Relaxed structures from a DFT study of an O vacancy near the interface of amorphous Al2O3 on amorphous InGaZn4O7

They can include metastable forms and reference structures, such as a clean host or a free molecule. Learned potentials proposed many of the starting structures, and made any amorphous part.

A reaction's end (Al52Ga11H2In11O154Zn44, charge +2), relaxed in r2SCAN:
274
Lattice="11 0 0 0 11 0 0 0 25.5228" pbc="T T T"
Al 3.619 1.354 0.036
Zn 3.527 4.363 0.044
Zn 0.559 1.336 0.226
O 5.489 3.88 0.179
O 8.566 7.744 0.182
Al 10.69 4.559 0.349
Zn 2.232 7.001 0.435
Zn 10.516 7.886 0.445
Zn 5.094 8.636 0.413
Ga 6.642 0.495 0.524
O 7.006 9.725 0.593
In 7.572 5.813 0.694
O 3.211 8.855 0.807
Zn 8.614 2.309 1.424
O 2.987 5.582 1.428
O 6.019 7.191 1.444
O 3.925 1.889 1.694
O 10.419 1.556 1.838
O 6.863 1.37 2.126
O 7.75 3.98 2.077
O 10.854 4.452 2.14
O 0.886 7.591 2.088
In 7.751 8.448 2.137
In 5.69 3.189 2.276
Zn 4.46 6.503 2.373
Zn 1.352 5.676 2.582
O 8.709 6.596 2.573
Zn 2.367 8.901 2.652
Zn 10.713 10.893 2.8
O 9.545 9.356 2.97
O 1.67 10.684 3.04
Ga 3.05 0.954 3.05
Zn 0.332 2.767 3.178
O 4.878 4.872 3.324
Zn 10.491 7.671 3.518
In 8.945 4.811 3.646
O 3.807 7.897 3.614
O 6.958 9.576 3.672
Zn 6.325 0.599 3.84
O 2.157 2.423 3.824
O 4.409 10.972 3.801
O 5.447 2.491 4.405
O 1.954 5.456 4.445
Zn 5.25 8.97 4.444
Ga 8.661 10.012 4.618
O 10.203 3.367 4.72
In 3.437 3.841 4.654
O 10.299 0.165 4.801
Zn 5.744 5.773 4.823
O 0.953 8.385 4.822
O 9.957 6.317 5.044
Zn 2.624 7.286 5.065
Zn 1.063 10.338 5.187
O 7.563 5.017 5.275
O 7.674 0.439 5.356
O 6.368 7.396 5.574
Zn 4.342 0.59 5.666
In 0.381 4.836 5.746
O 8.933 8.652 5.837
Zn 9.431 1.578 5.898
Ga 8.143 6.867 5.915
O 4.65 4.677 6.082
O 2.486 0.284 6.158
In 6.454 3.26 6.166
O 5.035 9.78 6.216
In 10.792 7.985 6.572
O 1.835 3.586 6.666
O 3.298 7.722 6.812
Zn 1.5 1.669 6.931
Zn 6.652 10.786 6.902
O 5.433 1.469 7.068
O 8.206 2.476 7.131
Zn 5.386 8.151 7.232
Zn 2.912 9.622 7.35
O 0.585 6.191 7.418
O 0.84 9.521 7.437
O 10.726 1.493 7.591
O 8.711 6.863 7.745
Zn 4.681 5.137 7.948
O 6.236 4.038 8.215
Zn 2.359 6.82 8.191
O 6.774 9.591 8.415
Zn 9.697 2.873 8.502
Ga 1.961 3.831 8.517
Zn 4.22 1.201 8.555
O 5.585 6.765 8.55
Zn 0.092 10.843 8.612
Zn 6.962 2.316 8.732
Zn 7.286 5.639 8.805
Zn 10.225 5.743 8.881
O 3.859 10.32 8.932
O 2.593 2.159 8.972
O 3.111 5.132 9.101
In 8.361 8.481 9.171
O 8.784 4.48 9.291
O 0.381 4.033 9.4
O 9.542 10.135 9.665
O 2.363 7.759 9.819
O 5.681 1.389 9.932
Zn 5.689 10.218 10.029
O 8.545 2.049 10.067
O 10.377 7.158 10.216
O 1.148 10.984 10.277
Zn 5.54 7.31 10.398
O 7.525 7.061 10.457
Ga 8.533 0.35 10.739
In 2.843 9.637 10.684
In 2.125 1.711 11.004
Ga 8.402 3.72 11
Ga 1.032 7.306 10.951
Zn 3.504 5.155 11.063
O 4.751 8.86 11.248
Zn 0.366 4.401 11.342
O 7.185 10.304 11.293
Ga 5.432 2.446 11.386
O 6.609 3.886 11.377
Zn 10.768 9.995 11.392
O 3.759 3.26 11.658
O 9.57 4.932 11.82
Zn 8.978 6.926 11.777
O 3.434 0.341 11.876
O 1.695 5.79 11.935
O 4.9 6.155 11.945
O 1.176 8.802 12.017
O 9.675 0.392 12.184
O 0.682 2.672 12.165
O 9.393 8.612 12.699
Zn 6.404 5.298 12.759
O 8.485 2.782 13.04
Zn 4.775 7.89 12.965
Zn 7.764 9.624 13.005
O 5.651 1.58 13.108
Ga 10.153 1.913 13.092
Al 4.095 0.593 13.466
O 7.948 6.145 13.644
Zn 4.162 3.45 13.74
Al 1.99 6.135 13.722
Zn 0.042 8.6 13.677
Zn 9.275 4.803 13.761
O 3.058 7.536 13.878
Ga 7.028 2.406 14.137
O 6.37 8.344 14.102
Zn 1.496 2.715 14.184
O 3.21 1.822 14.286
O 6.035 4.059 14.341
O 2.611 4.576 14.337
O 0.406 6.749 14.296
O 0.174 1.232 14.404
O 10.642 3.785 14.449
O 4.218 10.027 14.379
O 7.211 10.68 14.592
O 1.258 9.654 14.84
Al 2.858 8.925 14.935
Al 7.567 7.287 14.969
Al 5.811 9.783 15.251
Al 0.351 -0.001 15.566
O 7.769 1.915 15.782
O 9.111 7.742 15.845
O 9.69 10.404 15.94
Al 8.123 0.208 15.977
Al 10.969 6.797 16.01
Al 5.833 4.783 16.079
O 4.199 5.711 16.095
Al 10.771 3.811 16.169
Al 3.015 4.342 16.169
O 6.683 6.413 16.2
O 1.505 3.278 16.343
O 4.551 3.316 16.316
H 1.535 6.009 16.342
O 5.325 0.172 16.578
O 10.072 5.414 16.634
O 3.141 8.364 16.595
O 6.431 8.926 16.698
O 7.377 4.185 16.976
Al 9.688 8.981 16.99
O 0.868 0.561 17.072
O 0.296 8.228 17.076
Al 4.832 1.788 17.153
O 9.844 2.884 17.279
Al 3.59 6.693 17.425
Al 7.948 2.541 17.532
Al 1.597 1.989 17.616
Al 8.563 5.327 17.607
O 7.749 0.034 17.728
Al 6.438 7.464 17.795
Al 1.854 8.665 17.862
O 3.279 1.536 17.983
Al 6.099 10.264 17.995
O 2.805 4.751 18.057
H 1.905 5.13 18.074
O 6.185 2.332 18.216
O 5.043 6.515 18.448
O 7.796 6.608 18.557
O 2.425 7.211 18.638
O 9.452 9.433 18.685
O 2.225 10.051 18.832
O 1.078 2.905 19.032
O 8.752 1.911 19.12
O 9.159 4.57 19.148
O 5.935 8.805 19.054
Al 10.169 3.056 19.154
Al 8.938 0.15 19.259
Al 3.356 0.328 19.28
O 5.12 0.145 19.358
Al 5.826 3.071 19.749
Al 2.511 4.085 19.856
O 6.476 4.688 20.068
O 1.087 5.345 20.057
Al 5.204 5.91 20.111
O 0.726 8.434 20.109
Al 9.992 8.507 20.076
O 4.027 3.058 20.159
Al 8.176 5.636 20.194
O 10.674 0.281 20.263
Al 1.993 6.994 20.352
Al 1.174 10.169 20.435
O 9.346 6.989 20.487
O 3.576 5.539 20.643
Al 5.039 8.626 20.581
O 7.773 10.766 20.57
O 2.466 0.408 20.803
Al 6.139 0.309 20.913
O 10.455 3.064 20.987
O 3.31 8.316 20.978
O 6.024 2.052 21.176
O 5.868 7.144 21.19
Al 0.438 4.455 21.419
Al 10.735 1.455 21.681
O 9.544 9.183 21.661
O 5.309 9.947 21.68
Al 4.419 2.572 21.889
O 2.107 3.82 21.885
O 8.356 5.559 22.049
O 1.825 6.654 22.145
Al 9.038 7.304 22.219
Al 8.423 10.468 22.252
O 0.957 10.072 22.367
O 9.238 1.119 22.541
Al 3.281 5.333 22.512
Al 2.369 0.311 22.592
O 4.013 1.108 22.76
O 4.714 4.068 22.819
Al 2.98 8.063 22.769
O 1.097 1.635 22.895
O 6.844 0.299 22.999
O 10.746 4.845 22.994
O 7.632 7.954 23.011
Al 5.983 7.213 23.106
O 4.218 6.808 23.151
O 10.446 7.498 23.301
O 7.533 3.372 23.415
Al 8.918 4.59 23.378
Al 10.631 9.312 23.402
Al 5.08 10.528 23.414
O 3.261 9.832 23.496
Al 7.899 1.652 23.563
Al 1.636 3.25 23.729
Al 0.825 6.356 23.685
O 8.978 9.941 23.918
Al 6.029 4.217 24.033
O 2.258 5.038 24.032
O 5.75 8.847 24.119
O 6.55 5.873 24.222
O 1.962 7.841 24.253
Al 7.709 8.886 24.577
O 3.036 2.72 24.693
Al 2.13 9.565 25.03
O 5.047 0.402 25.096
O 0.405 3.148 25.087
O 0.312 9.522 25.107
O 9.068 4.715 25.156
O 8.013 1.468 25.288
O 0.357 6.126 25.443
O 2.173 0.327 25.484

A reaction's end (Al52Ga11H2In11O154Zn44, charge +2), relaxed in r2SCAN:
274
Lattice="11 0 0 0 11 0 0 0 25.5228" pbc="T T T"
O 2.18 0.316 0.026
Al 3.619 1.348 0.069
Zn 3.562 4.375 0.067
Zn 0.55 1.312 0.222
O 5.514 3.877 0.184
O 8.565 7.747 0.196
Al 10.687 4.561 0.371
Zn 2.256 6.963 0.4
Zn 10.52 7.894 0.45
Zn 5.093 8.64 0.417
Ga 6.643 0.496 0.529
O 7 9.726 0.61
In 7.566 5.81 0.686
O 3.211 8.835 0.81
Zn 8.62 2.307 1.43
O 2.993 5.584 1.456
O 6.021 7.191 1.45
O 3.945 1.884 1.724
O 10.42 1.551 1.85
O 6.872 1.365 2.136
O 7.758 3.977 2.083
O 0.878 7.595 2.094
In 7.748 8.442 2.145
O 10.85 4.457 2.164
In 5.703 3.184 2.278
Zn 4.468 6.506 2.382
Zn 1.35 5.69 2.584
O 8.71 6.596 2.589
Zn 2.365 8.886 2.641
Zn 10.71 10.887 2.797
O 9.543 9.353 2.978
Ga 3.053 0.944 3.061
O 1.672 10.671 3.056
Zn 0.335 2.762 3.182
O 4.892 4.866 3.326
Zn 10.483 7.662 3.514
In 8.949 4.806 3.648
O 3.808 7.895 3.621
O 6.959 9.57 3.684
Zn 6.329 0.588 3.838
O 2.155 2.409 3.844
O 4.412 10.96 3.811
O 5.44 2.48 4.419
O 1.956 5.45 4.449
Zn 5.243 8.974 4.442
In 3.445 3.84 4.64
Ga 8.666 10.007 4.623
O 10.205 3.359 4.732
O 10.306 0.159 4.806
Zn 5.751 5.771 4.824
O 0.955 8.379 4.825
O 9.955 6.317 5.054
Zn 2.625 7.278 5.064
Zn 1.086 10.333 5.144
O 7.566 5.007 5.281
O 7.677 0.435 5.357
O 6.376 7.392 5.575
Zn 4.351 0.595 5.671
In 0.383 4.837 5.747
Zn 9.428 1.578 5.885
Ga 8.152 6.865 5.912
O 8.935 8.655 5.854
O 4.65 4.674 6.08
O 2.488 0.276 6.151
In 6.453 3.258 6.165
O 5.031 9.776 6.221
In 10.8 7.994 6.57
O 1.83 3.584 6.674
O 3.305 7.709 6.81
Zn 1.484 1.673 6.866
Zn 6.655 10.774 6.898
O 5.439 1.462 7.085
O 8.2 2.462 7.132
Zn 5.382 8.137 7.221
Zn 2.918 9.615 7.338
O 0.584 6.193 7.418
O 0.863 9.494 7.472
O 10.732 1.489 7.578
O 8.703 6.854 7.746
Zn 4.67 5.122 7.946
O 6.226 4.023 8.221
Zn 2.358 6.813 8.185
O 6.774 9.59 8.417
Zn 9.696 2.864 8.481
Ga 1.952 3.81 8.525
O 5.582 6.753 8.542
Zn 4.21 1.194 8.561
Zn 0.11 10.849 8.596
Zn 6.941 2.286 8.715
Zn 7.278 5.634 8.773
Zn 10.225 5.743 8.868
O 3.856 10.313 8.926
O 2.599 2.157 9.001
O 3.101 5.12 9.099
In 8.35 8.465 9.163
O 8.78 4.475 9.25
O 0.37 4.03 9.402
O 9.544 10.121 9.64
O 2.379 7.729 9.828
O 5.681 1.371 9.946
Zn 5.684 10.209 10.027
O 8.552 2.036 10.061
O 10.37 7.138 10.229
O 1.146 10.981 10.275
Zn 5.539 7.299 10.387
O 7.524 7.045 10.457
Ga 8.52 0.327 10.705
In 2.841 9.627 10.669
Ga 8.386 3.728 10.938
Ga 1.034 7.28 10.939
In 2.128 1.703 11.022
Zn 3.506 5.143 11.05
O 4.75 8.853 11.228
Zn 0.337 4.386 11.345
Zn 10.764 9.961 11.335
O 7.194 10.27 11.284
Ga 5.425 2.428 11.4
O 6.614 3.859 11.385
O 3.758 3.258 11.667
O 9.534 4.903 11.811
Zn 8.966 6.91 11.79
O 3.435 0.321 11.874
O 1.67 5.772 11.949
O 4.894 6.149 11.933
O 1.171 8.789 11.991
O 0.641 2.646 12.15
O 9.648 0.321 12.174
Zn 6.399 5.295 12.743
O 9.407 8.569 12.747
Zn 4.771 7.9 12.945
Ga 10.133 1.841 13.044
Zn 7.8 9.643 13.011
O 5.625 1.573 13.132
O 8.498 2.752 13.104
Al 4.058 0.591 13.478
O 7.947 6.144 13.649
Zn 9.189 4.693 13.74
Al 2.019 6.136 13.71
Zn 0.093 8.634 13.651
Zn 4.16 3.448 13.757
O 3.056 7.558 13.833
O 6.346 8.361 14.085
O 3.139 1.837 14.234
Ga 7.009 2.38 14.166
Zn 1.448 2.785 14.178
O 6.069 4.065 14.317
O 0.109 1.3 14.441
O 2.628 4.607 14.388
O 0.509 6.8 14.431
O 4.2 10.038 14.403
O 10.708 3.94 14.461
O 7.214 10.681 14.597
O 1.263 9.701 14.816
Al 7.508 7.3 14.947
Al 2.846 8.912 14.945
Al 5.8 9.788 15.259
Al 0.343 0.03 15.558
O 7.74 1.914 15.823
O 9.041 7.835 15.835
Al 10.63 6.961 15.923
O 9.684 10.438 15.948
Al 8.101 0.215 15.998
Al 5.878 4.781 16.056
O 4.258 5.681 16.074
O 4.644 3.221 16.227
Al 10.796 3.86 16.176
Al 3.139 4.239 16.225
O 6.706 6.411 16.201
O 1.527 3.296 16.33
H 1.609 6.147 16.255
O 5.353 0.155 16.584
O 3.076 8.274 16.567
O 10.099 5.479 16.664
O 6.417 8.906 16.698
O 7.394 4.196 16.985
H 1.456 5.903 16.951
Al 9.661 9.066 17.046
O 0.853 0.572 17.07
O 0.238 8.221 17.065
Al 4.876 1.759 17.182
O 9.837 2.958 17.271
Al 3.609 6.468 17.55
Al 1.61 1.992 17.583
Al 7.958 2.562 17.555
Al 8.591 5.305 17.649
O 7.758 10.988 17.746
Al 6.446 7.449 17.808
Al 1.854 8.604 17.848
O 3.285 1.518 17.953
O 3.011 4.738 17.959
Al 6.103 10.235 18.009
O 6.201 2.342 18.254
O 5.091 6.502 18.501
O 7.823 6.606 18.556
O 2.42 7.172 18.656
O 9.454 9.44 18.738
O 2.205 10.016 18.81
O 1.093 2.931 18.973
O 8.798 1.9 19.096
O 5.955 8.795 19.076
Al 10.205 3.062 19.16
O 9.168 4.558 19.187
O 5.101 0.133 19.338
Al 8.943 0.151 19.298
Al 3.333 0.302 19.256
Al 2.51 4.177 19.561
Al 5.769 3.095 19.771
O 3.965 3.111 20.116
O 6.484 4.688 20.108
O 1.121 5.293 20.098
O 0.723 8.401 20.128
Al 9.993 8.496 20.114
Al 8.179 5.623 20.227
Al 5.211 5.909 20.168
O 10.674 0.258 20.281
Al 2.014 6.956 20.376
Al 1.175 10.137 20.433
O 9.318 6.993 20.513
Al 5.039 8.631 20.599
O 7.748 10.8 20.588
O 3.565 5.571 20.657
O 2.455 0.392 20.79
Al 6.101 0.34 20.91
O 10.525 3.021 20.986
O 3.304 8.323 20.994
O 5.915 2.065 21.187
O 5.871 7.159 21.227
Al 0.556 4.364 21.461
Al 10.743 1.418 21.709
O 9.528 9.189 21.683
O 5.289 9.972 21.683
Al 4.259 2.626 21.874
O 2.186 3.755 22.047
O 8.368 5.548 22.081
O 1.825 6.638 22.17
Al 9.025 7.292 22.247
Al 8.397 10.472 22.267
O 0.953 10.053 22.364
O 9.227 1.118 22.547
Al 3.281 5.33 22.546
Al 2.356 0.301 22.592
O 3.964 1.132 22.774
O 4.717 4.087 22.825
Al 2.969 8.068 22.781
O 6.829 0.312 23.016
O 1.078 1.6 22.951
O 10.783 4.808 22.999
O 7.627 7.95 23.039
Al 5.971 7.224 23.132
O 4.208 6.825 23.178
O 10.439 7.492 23.316
O 7.547 3.372 23.419
Al 8.955 4.564 23.382
Al 10.619 9.312 23.407
Al 5.065 10.553 23.419
O 3.251 9.841 23.513
Al 7.892 1.653 23.574
Al 0.819 6.349 23.698
Al 1.648 3.247 23.794
O 8.966 9.948 23.933
Al 6.037 4.213 24.023
O 2.275 5.075 24.108
O 5.745 8.865 24.127
O 6.532 5.877 24.239
O 1.939 7.857 24.261
Al 7.703 8.891 24.594
O 3.038 2.726 24.756
Al 2.124 9.567 25.047
O 5.045 0.409 25.109
O 0.402 3.143 25.128
O 0.302 9.544 25.113
O 9.073 4.711 25.162
O 8.016 1.468 25.298
O 0.344 6.13 25.46

A reaction's end (Al52Ga11H2In11O154Zn44, charge +2), relaxed in HSE06:
274
Lattice="11 0 0 0 11 0 0 0 25.5228" pbc="T T T"
Al 3.625 1.35 0.01
Zn 3.54 4.364 0.029
Zn 0.568 1.351 0.183
O 5.497 3.873 0.165
O 8.573 7.754 0.172
Al 10.705 4.572 0.323
Zn 2.23 7.007 0.412
Zn 10.524 7.894 0.419
Zn 5.104 8.639 0.389
Ga 6.649 0.495 0.503
O 7.014 9.728 0.57
In 7.593 5.827 0.683
O 3.215 8.858 0.779
Zn 8.621 2.306 1.402
O 3.001 5.598 1.403
O 6.029 7.199 1.423
O 3.936 1.88 1.669
O 10.439 1.562 1.811
O 6.866 1.367 2.102
O 7.772 3.983 2.061
O 10.883 4.462 2.107
O 0.894 7.593 2.088
In 7.757 8.45 2.11
In 5.723 3.196 2.249
Zn 4.468 6.515 2.356
Zn 1.373 5.679 2.565
O 8.681 6.588 2.554
Zn 2.385 8.906 2.617
Zn 10.703 10.897 2.76
O 9.547 9.352 2.94
Ga 3.064 0.97 3.032
O 1.681 10.693 3.026
Zn 0.338 2.786 3.157
O 4.89 4.877 3.29
Zn 10.501 7.686 3.518
In 8.945 4.82 3.636
O 3.812 7.907 3.607
O 6.967 9.582 3.63
O 4.399 0.014 3.832
Zn 6.311 0.634 3.843
O 2.18 2.438 3.809
O 5.515 2.537 4.358
O 1.972 5.455 4.438
Zn 5.295 8.943 4.431
In 3.466 3.854 4.597
Ga 8.653 10.005 4.584
O 10.216 3.398 4.69
O 10.287 0.162 4.765
Zn 5.769 5.731 4.813
O 0.95 8.396 4.843
O 9.969 6.316 5.017
Zn 2.627 7.304 5.06
Zn 1.068 10.351 5.086
O 7.675 0.419 5.344
O 7.584 5.013 5.275
O 6.362 7.373 5.551
Zn 4.265 0.48 5.719
In 0.396 4.841 5.724
O 8.937 8.636 5.786
Zn 9.404 1.535 5.907
Ga 8.14 6.867 5.89
O 4.64 4.653 6.06
O 2.404 0.22 6.205
In 6.437 3.233 6.161
O 5.082 9.745 6.193
In 10.771 7.974 6.562
O 1.784 3.576 6.696
O 3.26 7.722 6.832
Zn 1.47 1.669 6.941
Zn 6.637 10.791 6.897
O 5.374 1.458 7.039
O 8.168 2.441 7.128
Zn 5.322 8.12 7.205
O 0.56 6.179 7.4
Zn 2.774 9.582 7.443
O 10.693 1.456 7.594
O 0.773 9.413 7.577
O 8.704 6.895 7.724
Zn 4.667 5.126 7.935
O 6.229 4.038 8.186
Zn 2.314 6.807 8.213
O 6.776 9.651 8.45
Zn 9.674 2.85 8.495
Ga 1.937 3.82 8.539
O 5.582 6.761 8.537
Zn 4.197 1.189 8.566
Zn 0.055 10.827 8.645
Zn 6.935 2.324 8.741
Zn 7.285 5.651 8.755
Zn 10.234 5.745 8.898
O 3.821 10.311 8.939
O 2.568 2.153 9
O 3.103 5.114 9.097
In 8.324 8.49 9.136
O 8.772 4.483 9.251
O 0.366 4.031 9.426
O 9.499 10.116 9.69
O 5.655 1.403 9.935
O 2.383 7.734 9.851
O 8.532 2.051 10.072
Zn 5.681 10.23 10.059
O 10.41 7.113 10.263
O 1.14 10.968 10.296
O 7.537 7.08 10.435
Zn 5.544 7.301 10.394
In 2.836 9.628 10.701
Ga 8.516 0.352 10.751
In 2.111 1.687 11.023
Ga 8.39 3.74 10.951
Ga 1.059 7.286 10.989
Zn 3.505 5.141 11.079
O 4.747 8.855 11.243
Ga 5.425 2.429 11.411
O 6.62 3.854 11.403
Zn 0.358 4.393 11.376
Zn 10.742 9.949 11.383
O 7.148 10.375 11.353
O 3.761 3.25 11.673
O 9.544 4.9 11.815
Zn 8.98 6.929 11.776
O 3.43 0.335 11.888
O 4.916 6.152 11.94
O 1.704 5.774 11.973
O 1.182 8.798 12.026
O 9.68 0.379 12.171
O 0.673 2.65 12.174
O 9.4 8.618 12.702
Zn 6.403 5.279 12.777
Zn 4.779 7.891 12.966
Zn 7.77 9.631 13.021
O 5.634 1.585 13.14
Ga 10.148 1.876 13.085
O 8.502 2.767 13.122
Al 4.078 0.594 13.482
O 7.95 6.14 13.651
Zn 0.052 8.61 13.692
Zn 4.156 3.433 13.764
Zn 9.242 4.74 13.754
Al 2.002 6.138 13.76
O 3.067 7.545 13.893
O 6.379 8.349 14.11
Ga 7.023 2.389 14.174
Zn 1.471 2.736 14.211
O 3.179 1.818 14.285
O 0.436 6.785 14.326
O 0.132 1.267 14.449
O 6.037 4.048 14.362
O 2.635 4.586 14.364
O 4.218 10.033 14.396
O 10.705 3.881 14.479
O 7.217 10.684 14.618
O 1.265 9.689 14.85
Al 2.853 8.935 14.948
Al 7.572 7.283 14.974
Al 5.814 9.784 15.259
Al 0.35 0.021 15.589
O 7.756 1.905 15.825
O 9.109 7.757 15.851
Al 8.115 0.203 16.011
Al 10.971 6.81 16.024
O 9.692 10.416 15.963
Al 5.84 4.783 16.09
O 4.213 5.709 16.116
Al 10.799 3.86 16.194
Al 3.031 4.342 16.19
O 6.691 6.414 16.209
O 4.561 3.313 16.335
O 1.522 3.29 16.367
H 1.542 6 16.361
O 5.334 0.179 16.593
O 3.133 8.364 16.602
O 10.078 5.447 16.674
O 6.404 8.92 16.706
O 7.382 4.194 16.982
Al 9.692 8.988 16.997
O 0.873 0.58 17.089
O 0.299 8.239 17.081
Al 4.849 1.789 17.18
O 9.853 2.931 17.285
Al 3.593 6.7 17.429
Al 7.963 2.564 17.542
Al 1.609 2.001 17.63
Al 8.566 5.328 17.624
Al 6.438 7.463 17.801
O 7.749 10.997 17.75
Al 1.853 8.663 17.871
O 3.288 1.538 17.997
Al 6.097 10.256 18.001
O 2.817 4.755 18.073
H 1.924 5.141 18.086
O 6.201 2.342 18.237
O 5.039 6.532 18.458
O 7.79 6.604 18.569
O 2.423 7.208 18.639
O 9.469 9.429 18.694
O 2.227 10.049 18.835
O 1.086 2.913 19.044
O 8.78 1.896 19.094
O 5.948 8.806 19.064
Al 10.178 3.061 19.152
O 9.146 4.564 19.165
Al 8.945 0.14 19.258
Al 3.36 0.322 19.281
O 5.122 0.143 19.358
Al 5.825 3.081 19.761
Al 2.518 4.089 19.861
O 6.471 4.696 20.078
O 1.097 5.346 20.061
Al 5.205 5.92 20.114
O 0.737 8.435 20.113
Al 10.005 8.507 20.08
O 4.031 3.065 20.168
Al 8.171 5.643 20.2
O 10.68 0.277 20.266
Al 2.006 6.991 20.352
Al 1.177 10.171 20.434
O 9.347 6.994 20.486
O 3.582 5.542 20.646
Al 5.052 8.628 20.582
O 7.782 10.775 20.573
O 2.47 0.405 20.8
Al 6.147 0.313 20.907
O 10.461 3.062 20.985
O 3.326 8.31 20.973
O 6.023 2.054 21.179
O 5.875 7.148 21.194
Al 0.445 4.451 21.412
Al 10.745 1.451 21.674
O 9.55 9.185 21.659
O 5.316 9.955 21.672
Al 4.42 2.574 21.892
O 2.114 3.821 21.882
O 8.359 5.568 22.048
O 1.839 6.655 22.137
Al 9.044 7.308 22.215
Al 8.435 10.476 22.247
O 0.96 10.082 22.363
O 9.249 1.122 22.538
Al 3.287 5.336 22.507
Al 2.373 0.314 22.586
O 4.013 1.111 22.759
O 4.719 4.066 22.823
Al 2.996 8.06 22.757
O 1.104 1.64 22.885
O 6.854 0.302 22.989
O 10.75 4.855 22.978
O 7.641 7.951 23.01
O 4.228 6.806 23.149
Al 5.993 7.212 23.101
O 10.455 7.502 23.288
O 7.547 3.379 23.41
Al 8.926 4.599 23.37
Al 10.638 9.312 23.386
Al 5.086 10.529 23.4
Al 7.904 1.657 23.547
O 3.27 9.831 23.477
Al 1.644 3.258 23.712
Al 0.833 6.36 23.665
O 8.987 9.943 23.907
Al 6.042 4.22 24.027
O 2.264 5.042 24.021
O 5.757 8.849 24.099
O 6.558 5.874 24.223
O 1.968 7.848 24.23
Al 7.716 8.89 24.563
O 3.029 2.722 24.689
Al 2.136 9.568 25
O 5.054 0.4 25.081
O 0.405 3.161 25.056
O 9.079 4.732 25.143
O 0.321 9.523 25.088
O 8.015 1.47 25.268
O 0.367 6.139 25.422
O 2.178 0.328 25.454
